Relaxed structures: Fm-3m Pt(111) on Cmmm Nb5B6(010)

11 cells of Pt(111) on 7 of Nb5B6(010), with [21-3] along [10-2]; the film is strained by +2.2% and −3.5% in the plane and +0.9% along its normal. The learned potential PET-MAD placed the film on the substrate, for up to three pairs of terminations. DFT then relaxed up to 6 Å on each side of the interface, with the rest of the substrate held and the rest of the film rigid, and the same atoms of each slab alone.

The interface (B84Nb70Pt66), relaxed in r2SCAN+rVV10:
220
Lattice="3.1517 6.5985 0 -9.4551 3.2992 0 0 0 48" pbc="T T F"
Nb -7.881 3.298 6.666
Nb -4.729 3.298 6.666
Nb -1.578 3.298 6.666
Nb 1.574 3.298 6.666
Nb -4.73 6.598 6.666
Nb -1.578 6.598 6.666
Nb 1.574 6.598 6.666
B -3.154 1.646 7.369
B -0.002 1.646 7.369
B -6.305 4.945 7.369
B -3.154 4.945 7.369
B -0.002 4.945 7.369
B -6.305 8.244 7.369
B -3.154 8.244 7.369
B -1.579 1.648 8.31
B -7.882 4.947 8.31
B -4.73 4.947 8.31
B -1.579 4.947 8.31
B 1.573 4.947 8.31
B -4.73 8.246 8.31
B -1.579 8.246 8.31
Nb -6.307 3.298 9.21
Nb -3.155 3.298 9.21
Nb -0.003 3.298 9.21
Nb -6.307 6.597 9.21
Nb -3.155 6.597 9.21
Nb -0.003 6.597 9.21
Nb 3.148 6.597 9.21
B -1.579 1.649 10.11
B -7.882 4.948 10.11
B -4.731 4.948 10.11
B -1.579 4.948 10.11
B 1.573 4.948 10.11
B -4.731 8.247 10.11
B -1.579 8.247 10.11
B -3.154 1.65 11.063
B -0.002 1.65 11.063
B -6.305 4.949 11.063
B -3.154 4.949 11.063
B -0.002 4.949 11.063
B -6.305 8.248 11.063
B -3.154 8.248 11.063
Nb -7.879 3.299 11.797
Nb -4.728 3.299 11.797
Nb -1.576 3.299 11.797
Nb 1.576 3.299 11.797
Nb -4.728 6.598 11.797
Nb -1.576 6.598 11.797
Nb 1.576 6.598 11.797
Nb -3.152 1.65 13.619
Nb 0 1.65 13.619
Nb -6.303 4.949 13.619
Nb -3.152 4.949 13.619
Nb 0 4.949 13.619
Nb -6.303 8.248 13.619
Nb -3.152 8.248 13.619
B -7.879 3.299 14.369
B -4.728 3.299 14.369
B -1.576 3.299 14.369
B 1.576 3.299 14.369
B -4.728 6.598 14.369
B -1.576 6.598 14.369
B 1.576 6.598 14.369
B 0 0 15.404
B -6.303 3.299 15.404
B -3.152 3.299 15.404
B 0 3.299 15.404
B -6.303 6.598 15.404
B -3.152 6.598 15.404
B 0 6.598 15.404
Nb -4.728 1.65 16.154
Nb -1.576 1.65 16.154
Nb -7.879 4.949 16.154
Nb -4.728 4.949 16.154
Nb -1.576 4.949 16.154
Nb 1.576 4.949 16.154
Nb -4.728 8.248 16.154
Nb 0 0 17.976
Nb -6.303 3.299 17.976
Nb -3.152 3.299 17.976
Nb 0 3.299 17.976
Nb -6.303 6.598 17.976
Nb -3.152 6.598 17.976
Nb 0 6.598 17.976
B -4.728 1.65 18.713
B -1.576 1.65 18.713
B -7.879 4.949 18.713
B -4.728 4.949 18.713
B -1.576 4.949 18.713
B 1.576 4.949 18.713
B -4.728 8.248 18.713
B -3.152 1.65 19.674
B 0 1.65 19.674
B -6.303 4.949 19.674
B -3.152 4.949 19.674
B 0 4.949 19.674
B -6.303 8.248 19.674
B -3.152 8.248 19.674
Nb -7.879 3.299 20.576
Nb -4.728 3.299 20.576
Nb -1.576 3.299 20.576
Nb 1.576 3.299 20.576
Nb -4.728 6.598 20.576
Nb -1.576 6.598 20.576
Nb 1.576 6.598 20.576
B -3.152 1.65 21.478
B 0 1.65 21.478
B -6.303 4.949 21.478
B -3.152 4.949 21.478
B 0 4.949 21.478
B -6.303 8.248 21.478
B -3.152 8.248 21.478
B -4.728 1.65 22.438
B -1.576 1.65 22.438
B -7.879 4.949 22.438
B -4.728 4.949 22.438
B -1.576 4.949 22.438
B 1.576 4.949 22.438
B -4.728 8.248 22.438
Nb 0 0 23.162
Nb -6.303 3.299 23.164
Nb -3.152 3.297 23.164
Nb -0.001 3.299 23.163
Nb -6.303 6.6 23.163
Nb -3.151 6.599 23.164
Nb 0 6.599 23.163
Nb -1.58 1.64 25.02
Nb -4.726 4.949 25.012
Nb -1.582 4.933 25.01
Nb -7.873 4.963 25.004
Nb 1.58 4.957 25.017
Nb -1.578 8.24 25.017
Nb -4.724 8.256 25.012
B -0.001 0.022 25.794
B -6.301 3.298 25.791
B -3.153 3.27 25.807
B 0 3.299 25.772
B -6.3 6.626 25.799
B -3.153 6.601 25.795
B 0.002 6.574 25.796
B -7.883 3.324 26.701
B -4.723 3.29 26.739
B -1.571 3.271 26.712
B 1.573 3.325 26.704
B -4.732 6.608 26.734
B -1.571 6.573 26.707
B 1.576 6.597 26.731
Nb -3.204 1.582 27.644
Nb 0.032 1.694 27.645
Nb -3.147 4.935 27.562
Nb -6.311 4.966 27.56
Nb -6.251 8.306 27.636
Nb -3.153 8.253 27.617
Nb -0.018 4.897 27.651
Pt -4.853 3.582 29.416
Pt -4.64 6.314 29.415
Pt -0.331 0.505 29.925
Pt -0.022 3.285 29.883
Pt -2.193 4.839 29.901
Pt -7.298 5.032 29.886
Pt 0.264 6.08 29.946
Pt -1.978 7.535 29.869
Pt -4.365 8.944 29.864
Pt -2.498 2.158 30.001
Pt -7.025 7.726 29.966
Pt -3.965 4.857 32.006
Pt -6.496 3.65 32.118
Pt -6.206 6.341 32.147
Pt -3.671 7.534 32.135
Pt -4.22 2.199 32.163
Pt -1.364 6.104 32.242
Pt -5.928 9.043 32.246
Pt -1.899 0.707 32.28
Pt 0.66 1.868 32.262
Pt -1.624 3.414 32.28
Pt 0.933 4.593 32.27
Pt -5.87 2.239 34.44
Pt -5.571 4.938 34.422
Pt -3.025 6.138 34.432
Pt -0.985 1.971 34.528
Pt -3.31 3.463 34.452
Pt -8.133 3.742 34.487
Pt -0.707 4.668 34.525
Pt 1.879 5.865 34.508
Pt -7.848 6.453 34.487
Pt -0.432 7.365 34.497
Pt -5.287 7.633 34.476
Pt -0.357 0.545 36.731
Pt -2.65 2.044 36.731
Pt -0.071 3.244 36.731
Pt -4.942 3.544 36.731
Pt -2.363 4.744 36.731
Pt -7.234 5.044 36.731
Pt 0.216 5.943 36.731
Pt -4.655 6.243 36.731
Pt -2.077 7.443 36.731
Pt -6.947 7.743 36.731
Pt -4.369 8.943 36.731
Pt 0.608 1.829 38.999
Pt -4.263 2.129 38.999
Pt -1.685 3.329 38.999
Pt -6.555 3.629 38.999
Pt 0.894 4.529 38.999
Pt -3.977 4.829 38.999
Pt -1.398 6.028 38.999
Pt -6.269 6.328 38.999
Pt 1.181 7.228 38.999
Pt -3.69 7.528 38.999
Pt -5.982 9.028 38.999
Pt -1.01 1.919 41.307
Pt -5.881 2.22 41.307
Pt -3.302 3.419 41.307
Pt -8.173 3.719 41.307
Pt -0.723 4.619 41.307
Pt -5.594 4.919 41.307
Pt 1.855 5.819 41.307
Pt -3.015 6.119 41.307
Pt -7.886 6.418 41.307
Pt -0.437 7.318 41.307
Pt -5.308 7.618 41.307

The strained slab of Fm-3m Pt(111) alone (Pt66), relaxed in r2SCAN+rVV10:
66
Lattice="3.1517 6.5985 0 -9.4551 3.2992 0 0 0 25.6" pbc="T T F"
Pt -0.322 0.637 7.166
Pt -2.614 2.136 7.167
Pt -0.035 3.336 7.167
Pt -4.906 3.636 7.166
Pt -2.328 4.836 7.166
Pt -7.198 5.136 7.167
Pt 0.251 6.036 7.166
Pt -4.619 6.336 7.167
Pt -2.041 7.535 7.166
Pt -6.912 7.835 7.167
Pt -4.333 9.035 7.166
Pt 0.668 1.862 9.452
Pt -4.203 2.161 9.452
Pt -1.625 3.361 9.452
Pt -6.495 3.661 9.452
Pt 0.954 4.561 9.452
Pt -3.917 4.861 9.452
Pt -1.338 6.061 9.452
Pt -6.209 6.361 9.452
Pt 1.241 7.26 9.452
Pt -3.63 7.56 9.452
Pt -5.922 9.06 9.452
Pt -0.948 1.93 11.693
Pt -5.819 2.231 11.693
Pt -3.24 3.43 11.693
Pt -8.111 3.73 11.693
Pt -0.661 4.63 11.693
Pt -5.532 4.93 11.693
Pt 1.917 5.83 11.693
Pt -2.953 6.13 11.693
Pt -7.824 6.429 11.693
Pt -0.375 7.329 11.693
Pt -5.246 7.629 11.693
Pt -0.28 0.509 13.931
Pt -2.572 2.009 13.931
Pt 0.006 3.209 13.931
Pt -4.864 3.509 13.931
Pt -2.286 4.708 13.931
Pt -7.156 5.008 13.931
Pt 0.293 5.908 13.931
Pt -4.578 6.208 13.931
Pt -1.999 7.408 13.931
Pt -6.87 7.707 13.931
Pt -4.291 8.907 13.931
Pt 0.685 1.794 16.199
Pt -4.186 2.094 16.199
Pt -1.607 3.293 16.199
Pt -6.478 3.593 16.199
Pt 0.971 4.493 16.199
Pt -3.899 4.793 16.199
Pt -1.321 5.993 16.199
Pt -6.192 6.293 16.199
Pt 1.258 7.193 16.199
Pt -3.613 7.492 16.199
Pt -5.905 8.992 16.199
Pt -0.932 1.884 18.507
Pt -5.803 2.184 18.507
Pt -3.225 3.384 18.507
Pt -8.095 3.684 18.507
Pt -0.646 4.583 18.507
Pt -5.517 4.883 18.507
Pt 1.933 5.783 18.507
Pt -2.938 6.083 18.507
Pt -7.809 6.383 18.507
Pt -0.359 7.283 18.507
Pt -5.23 7.583 18.507

The interface (B84Nb70Pt66), relaxed in r2SCAN+rVV10:
220
Lattice="3.1517 6.5985 0 -9.4551 3.2992 0 0 0 48" pbc="T T F"
Nb -3.154 1.648 6.674
Nb -0.002 1.648 6.674
Nb -6.306 4.947 6.674
Nb -3.154 4.947 6.674
Nb -0.002 4.947 6.674
Nb -6.306 8.247 6.674
Nb -3.154 8.247 6.674
B -7.881 3.294 7.412
B -4.729 3.294 7.412
B -1.577 3.294 7.412
B 1.574 3.294 7.412
B -4.729 6.593 7.412
B -1.577 6.593 7.412
B 1.574 6.593 7.412
B -6.304 3.297 8.395
B -3.153 3.297 8.395
B -0.001 3.297 8.395
B -6.304 6.597 8.395
B -3.153 6.597 8.395
B -0.001 6.597 8.395
B 3.151 6.597 8.395
Nb -1.574 1.647 9.152
Nb -7.878 4.946 9.152
Nb -4.726 4.946 9.152
Nb -1.574 4.946 9.152
Nb 1.578 4.946 9.152
Nb -4.726 8.245 9.152
Nb -1.574 8.245 9.152
Nb 0 0.001 10.977
Nb -6.303 3.3 10.977
Nb -3.151 3.3 10.977
Nb 0 3.3 10.977
Nb -6.303 6.599 10.977
Nb -3.151 6.599 10.977
Nb 0 6.599 10.977
B -4.728 1.65 11.708
B -1.576 1.65 11.708
B -7.879 4.949 11.708
B -4.728 4.949 11.708
B -1.576 4.949 11.708
B 1.576 4.949 11.708
B -4.728 8.248 11.708
B -3.152 1.65 12.668
B 0 1.65 12.668
B -6.303 4.949 12.668
B -3.152 4.949 12.668
B 0 4.949 12.668
B -6.303 8.248 12.668
B -3.152 8.248 12.668
Nb -7.879 3.299 13.57
Nb -4.728 3.299 13.57
Nb -1.576 3.299 13.57
Nb 1.576 3.299 13.57
Nb -4.728 6.598 13.57
Nb -1.576 6.598 13.57
Nb 1.576 6.598 13.57
B -3.152 1.65 14.472
B 0 1.65 14.472
B -6.303 4.949 14.472
B -3.152 4.949 14.472
B 0 4.949 14.472
B -6.303 8.248 14.472
B -3.152 8.248 14.472
B -4.728 1.65 15.433
B -1.576 1.65 15.433
B -7.879 4.949 15.433
B -4.728 4.949 15.433
B -1.576 4.949 15.433
B 1.576 4.949 15.433
B -4.728 8.248 15.433
Nb 0 0 16.17
Nb -6.303 3.299 16.17
Nb -3.152 3.299 16.17
Nb 0 3.299 16.17
Nb -6.303 6.598 16.17
Nb -3.152 6.598 16.17
Nb 0 6.598 16.17
Nb -4.728 1.65 17.992
Nb -1.576 1.65 17.992
Nb -7.879 4.949 17.992
Nb -4.728 4.949 17.992
Nb -1.576 4.949 17.992
Nb 1.576 4.949 17.992
Nb -4.728 8.248 17.992
B 0 0 18.742
B -6.303 3.299 18.742
B -3.152 3.299 18.742
B 0 3.299 18.742
B -6.303 6.598 18.742
B -3.152 6.598 18.742
B 0 6.598 18.742
B -7.879 3.299 19.777
B -4.728 3.299 19.777
B -1.576 3.299 19.777
B 1.576 3.299 19.777
B -4.728 6.598 19.777
B -1.576 6.598 19.777
B 1.576 6.598 19.777
Nb -3.152 1.65 20.527
Nb 0 1.65 20.527
Nb -6.303 4.949 20.527
Nb -3.152 4.949 20.527
Nb 0 4.949 20.527
Nb -6.303 8.248 20.527
Nb -3.152 8.248 20.527
Nb -7.879 3.299 22.349
Nb -4.728 3.299 22.349
Nb -1.576 3.299 22.349
Nb 1.576 3.299 22.349
Nb -4.728 6.598 22.349
Nb -1.576 6.598 22.349
Nb 1.576 6.598 22.349
B -3.151 1.649 23.095
B -0.001 1.651 23.098
B -6.304 4.949 23.084
B -3.15 4.947 23.095
B 0 4.948 23.096
B -6.306 8.244 23.087
B -3.15 8.252 23.086
B -1.581 1.649 24.049
B -4.721 1.657 24.046
B -7.879 4.946 24.046
B -1.57 4.949 24.047
B 1.57 4.941 24.047
B -4.728 4.952 24.045
B -4.728 8.248 24.042
Nb -6.301 3.31 24.949
Nb -3.15 6.618 24.943
Nb 0.001 6.597 24.949
Nb -6.305 9.878 24.948
Nb -3.153 3.302 24.954
Nb 0.002 3.295 24.957
Nb -6.306 6.586 24.952
B -1.58 1.65 25.884
B -4.724 1.683 25.889
B -7.871 4.927 25.882
B -1.57 4.948 25.879
B 1.574 4.912 25.894
B -4.736 4.967 25.879
B -4.727 8.247 25.866
B 0.012 1.624 26.735
B -3.162 4.971 26.728
B -6.294 8.209 26.739
B -3.159 8.285 26.732
B -3.157 1.648 26.796
B -6.303 4.948 26.754
B 0.005 4.948 26.797
Nb -1.579 3.305 27.625
Nb -1.637 6.617 27.559
Nb 1.636 6.577 27.562
Nb -7.905 3.255 27.662
Nb -4.692 3.365 27.653
Nb -7.907 6.524 27.66
Nb -4.695 6.635 27.657
Pt -3.08 1.372 29.311
Pt -0.109 5.216 29.316
Pt -0.408 2.589 29.89
Pt -2.789 3.979 29.889
Pt -5.053 5.448 29.932
Pt 2.511 6.486 29.936
Pt -2.563 6.679 29.913
Pt -4.754 8.231 29.898
Pt -5.451 2.778 29.993
Pt -7.624 4.429 29.953
Pt -7.233 7.102 30.029
Pt 0.75 6.492 32.012
Pt -1.766 5.285 32.13
Pt -2.101 2.57 32.153
Pt 0.505 3.834 32.183
Pt -1.476 7.976 32.163
Pt 0.204 1.143 32.258
Pt -6.949 2.932 32.283
Pt -4.351 4.082 32.26
Pt -6.627 5.642 32.292
Pt -4.07 6.807 32.273
Pt -6.357 8.354 32.297
Pt -0.844 6.573 34.432
Pt -1.448 1.173 34.45
Pt 1.147 2.402 34.511
Pt -3.712 2.67 34.49
Pt -8.583 3.003 34.537
Pt -1.143 3.874 34.453
Pt -6 4.201 34.519
Pt 1.419 5.099 34.468
Pt -3.407 5.379 34.498
Pt -5.712 6.904 34.54
Pt -3.121 8.087 34.499
Pt -3.075 1.277 36.745
Pt -0.497 2.476 36.745
Pt -5.368 2.776 36.745
Pt -2.789 3.976 36.745
Pt -7.66 4.276 36.745
Pt -0.21 5.176 36.745
Pt -5.081 5.476 36.745
Pt 2.368 6.375 36.745
Pt -2.502 6.675 36.745
Pt -7.373 6.975 36.745
Pt -4.795 8.175 36.745
Pt 0.182 1.062 39.012
Pt -2.111 2.561 39.012
Pt -6.981 2.861 39.012
Pt 0.468 3.761 39.012
Pt -4.403 4.061 39.012
Pt -1.824 5.261 39.012
Pt -6.695 5.561 39.012
Pt 0.755 6.46 39.012
Pt -4.116 6.76 39.012
Pt -1.538 7.96 39.012
Pt -6.408 8.26 39.012
Pt -1.436 1.152 41.321
Pt -3.728 2.651 41.321
Pt -1.149 3.851 41.321
Pt -6.02 4.151 41.321
Pt 1.429 5.051 41.321
Pt -3.441 5.351 41.321
Pt -8.312 5.651 41.321
Pt -0.863 6.551 41.321
Pt -5.734 6.851 41.321
Pt -3.155 8.05 41.321
Pt -5.447 9.55 41.321
